Relaxed structures from a DFT study of the etch step *ReCl + *Cl → ReCl2(g) (the Re is an adatom, and takes Cl from the terrace) on Re(0001) with 1.0 Cl per nm² on its terrace

They can include metastable forms and reference structures, such as a clean host or a free molecule. Learned potentials proposed many of the starting structures, and made any amorphous part.

A slab (2 Cl and 65 Re atoms), relaxed in r2SCAN+rVV10 with the first 32 atoms held:
67
Lattice="11.006 0 0 -5.503 9.5315 0 0 0 22.5" pbc="T T F"
Re 0 1.589 6
Re 2.752 1.589 6
Re 5.503 1.589 6
Re 8.255 1.589 6
Re -1.376 3.971 6
Re 1.376 3.971 6
Re 4.127 3.971 6
Re 6.879 3.971 6
Re -2.752 6.354 6
Re 0 6.354 6
Re 2.752 6.354 6
Re 5.503 6.354 6
Re -4.127 8.737 6
Re -1.376 8.737 6
Re 1.376 8.737 6
Re 4.127 8.737 6
Re 1.376 0.794 8.226
Re 4.127 0.794 8.226
Re 6.879 0.794 8.226
Re 9.63 0.794 8.226
Re 0 3.177 8.226
Re 2.752 3.177 8.226
Re 5.503 3.177 8.226
Re 8.255 3.177 8.226
Re -1.376 5.56 8.226
Re 1.376 5.56 8.226
Re 4.127 5.56 8.226
Re 6.879 5.56 8.226
Re -2.752 7.943 8.226
Re 0 7.943 8.226
Re 2.752 7.943 8.226
Re 5.503 7.943 8.226
Re -0.005 1.586 10.509
Re 2.758 1.599 10.509
Re 5.496 1.581 10.463
Re 8.254 1.589 10.525
Re -1.374 3.971 10.501
Re 1.388 3.972 10.509
Re 6.883 3.997 10.514
Re 5.527 6.345 10.514
Re -0.007 6.352 10.515
Re 2.741 6.353 10.462
Re -4.127 8.739 10.502
Re -1.381 8.732 10.515
Re 1.373 8.736 10.508
Re 4.127 8.737 10.525
Re 4.119 3.967 10.577
Re -2.746 6.358 10.58
Re 1.384 0.773 12.573
Re 4.145 0.782 12.562
Re 6.891 0.776 12.606
Re 9.655 0.809 12.616
Re -0.015 3.196 12.573
Re 8.273 3.153 12.589
Re 1.375 5.581 12.562
Re 0.017 7.953 12.598
Re 2.741 7.963 12.606
Re 5.491 7.971 12.589
Re 2.701 3.148 12.748
Re 5.581 3.114 12.69
Re -1.342 5.531 12.653
Re 6.779 5.503 12.732
Re 4.112 5.66 12.69
Re -2.76 7.987 12.652
Re 4.372 4.114 14.459
Cl -2.744 6.36 14.541
Cl 2.545 3.062 15.482

A slab (2 Cl and 65 Re atoms), relaxed in r2SCAN+rVV10 with the first 32 atoms held:
67
Lattice="11.006 0 0 -5.503 9.5315 0 0 0 22.5" pbc="T T F"
Re 0 1.589 6
Re 2.752 1.589 6
Re 5.503 1.589 6
Re 8.255 1.589 6
Re -1.376 3.971 6
Re 1.376 3.971 6
Re 4.127 3.971 6
Re 6.879 3.971 6
Re -2.752 6.354 6
Re 0 6.354 6
Re 2.752 6.354 6
Re 5.503 6.354 6
Re -4.127 8.737 6
Re -1.376 8.737 6
Re 1.376 8.737 6
Re 4.127 8.737 6
Re 1.376 0.794 8.226
Re 4.127 0.794 8.226
Re 6.879 0.794 8.226
Re 9.63 0.794 8.226
Re 0 3.177 8.226
Re 2.752 3.177 8.226
Re 5.503 3.177 8.226
Re 8.255 3.177 8.226
Re -1.376 5.56 8.226
Re 1.376 5.56 8.226
Re 4.127 5.56 8.226
Re 6.879 5.56 8.226
Re -2.752 7.943 8.226
Re 0 7.943 8.226
Re 2.752 7.943 8.226
Re 5.503 7.943 8.226
Re 2.748 1.584 10.479
Re 5.504 1.588 10.509
Re 8.257 1.587 10.523
Re -1.376 3.967 10.517
Re 6.883 3.972 10.515
Re -2.752 6.355 10.508
Re 0.002 6.358 10.477
Re 5.505 6.355 10.48
Re -4.125 8.741 10.516
Re -1.373 8.734 10.512
Re 1.372 8.739 10.511
Re 4.129 8.742 10.511
Re -0.002 1.584 10.565
Re 1.375 3.966 10.564
Re 4.127 3.974 10.566
Re 2.752 6.351 10.552
Re 4.133 0.786 12.593
Re 6.882 0.792 12.593
Re 9.573 0.758 12.645
Re 5.508 3.156 12.619
Re 8.229 3.187 12.598
Re -1.386 5.559 12.593
Re 6.903 5.561 12.611
Re -2.751 7.948 12.594
Re -0.004 7.949 12.608
Re 2.751 7.95 12.596
Re 5.513 7.929 12.593
Re 1.413 0.775 12.651
Re 2.78 3.121 12.705
Re -0.021 3.231 12.658
Re 1.312 5.577 12.695
Re 4.199 5.602 12.707
Cl -0.043 1.556 14.541
Re 2.773 4.787 14.499
Cl 2.822 4.721 16.751

A slab (2 Cl and 65 Re atoms), relaxed in r2SCAN+rVV10 with the first 32 atoms held:
67
Lattice="11.006 0 0 -5.503 9.5315 0 0 0 22.5" pbc="T T F"
Re 0 1.589 6
Re 2.752 1.589 6
Re 5.503 1.589 6
Re 8.255 1.589 6
Re -1.376 3.971 6
Re 1.376 3.971 6
Re 4.127 3.971 6
Re 6.879 3.971 6
Re -2.752 6.354 6
Re 0 6.354 6
Re 2.752 6.354 6
Re 5.503 6.354 6
Re -4.127 8.737 6
Re -1.376 8.737 6
Re 1.376 8.737 6
Re 4.127 8.737 6
Re 1.376 0.794 8.226
Re 4.127 0.794 8.226
Re 6.879 0.794 8.226
Re 9.63 0.794 8.226
Re 0 3.177 8.226
Re 2.752 3.177 8.226
Re 5.503 3.177 8.226
Re 8.255 3.177 8.226
Re -1.376 5.56 8.226
Re 1.376 5.56 8.226
Re 4.127 5.56 8.226
Re 6.879 5.56 8.226
Re -2.752 7.943 8.226
Re 0 7.943 8.226
Re 2.752 7.943 8.226
Re 5.503 7.943 8.226
Re 0.001 1.588 10.527
Re 2.76 1.581 10.489
Re 5.493 1.582 10.484
Re 8.258 1.587 10.518
Re -1.374 3.977 10.505
Re 1.374 3.988 10.487
Re 6.879 3.983 10.484
Re 2.736 6.348 10.487
Re -2.746 6.357 10.525
Re 5.514 6.35 10.489
Re -4.126 8.736 10.505
Re -1.376 8.731 10.525
Re 1.372 8.733 10.505
Re 4.128 8.736 10.527
Re 4.13 3.97 10.605
Re -0.007 6.359 10.577
Re 1.378 0.782 12.604
Re 4.13 0.809 12.58
Re 6.889 0.773 12.585
Re 9.621 0.799 12.62
Re -0.016 3.146 12.591
Re 8.278 3.179 12.585
Re 1.435 5.526 12.624
Re 6.867 5.55 12.58
Re 5.514 7.947 12.604
Re -2.777 7.958 12.604
Re 2.77 7.972 12.591
Re 5.579 3.134 12.71
Re 2.689 3.154 12.71
Re -1.434 5.527 12.66
Re 4.116 5.626 12.71
Re -0.001 8.01 12.66
Re 4.146 3.96 14.481
Cl 0.004 6.352 14.514
Cl 4.115 3.974 16.741

A molecule (2 Cl and 1 Re atoms, net moment 5 μB), relaxed in r2SCAN+rVV10:
3
pbc="F F F"
Re 0 0 0
Cl 1.846 -1.323 -0.149
Cl -1.846 1.323 0.149

A slab (2 Cl and 65 Re atoms), relaxed in r2SCAN+rVV10 with the first 32 atoms held:
67
Lattice="11.006 0 0 -5.503 9.5315 0 0 0 22.5" pbc="T T F"
Re 0 1.589 6
Re 2.752 1.589 6
Re 5.503 1.589 6
Re 8.255 1.589 6
Re -1.376 3.971 6
Re 1.376 3.971 6
Re 4.127 3.971 6
Re 6.879 3.971 6
Re -2.752 6.354 6
Re 0 6.354 6
Re 2.752 6.354 6
Re 5.503 6.354 6
Re -4.127 8.737 6
Re -1.376 8.737 6
Re 1.376 8.737 6
Re 4.127 8.737 6
Re 1.376 0.794 8.226
Re 4.127 0.794 8.226
Re 6.879 0.794 8.226
Re 9.63 0.794 8.226
Re 0 3.177 8.226
Re 2.752 3.177 8.226
Re 5.503 3.177 8.226
Re 8.255 3.177 8.226
Re -1.376 5.56 8.226
Re 1.376 5.56 8.226
Re 4.127 5.56 8.226
Re 6.879 5.56 8.226
Re -2.752 7.943 8.226
Re 0 7.943 8.226
Re 2.752 7.943 8.226
Re 5.503 7.943 8.226
Re 0.006 1.585 10.511
Re 2.755 1.584 10.513
Re 5.5 1.595 10.505
Re 8.254 1.595 10.519
Re -1.381 3.969 10.518
Re 1.377 3.963 10.456
Re 4.123 3.983 10.516
Re 6.877 3.972 10.521
Re -2.758 6.354 10.505
Re 0.001 6.368 10.527
Re 5.491 6.352 10.516
Re -4.122 8.737 10.513
Re -1.365 8.731 10.525
Re 1.364 8.73 10.527
Re 4.135 8.74 10.456
Re 2.757 6.351 10.604
Re 1.384 0.789 12.617
Re 4.131 0.797 12.599
Re 6.871 0.817 12.586
Re 9.637 0.826 12.605
Re -0.024 3.155 12.605
Re 2.734 3.165 12.579
Re 5.497 3.17 12.591
Re 8.244 3.183 12.619
Re -1.399 5.555 12.586
Re 6.882 5.569 12.591
Re -2.751 7.938 12.599
Re 5.505 7.964 12.58
Re 1.315 5.454 12.714
Re 4.148 5.548 12.683
Re -0.004 7.945 12.7
Re 2.813 8.048 12.713
Re 2.071 6.747 14.548
Cl 3.942 5.669 15.328
Cl 0.19 7.829 15.343
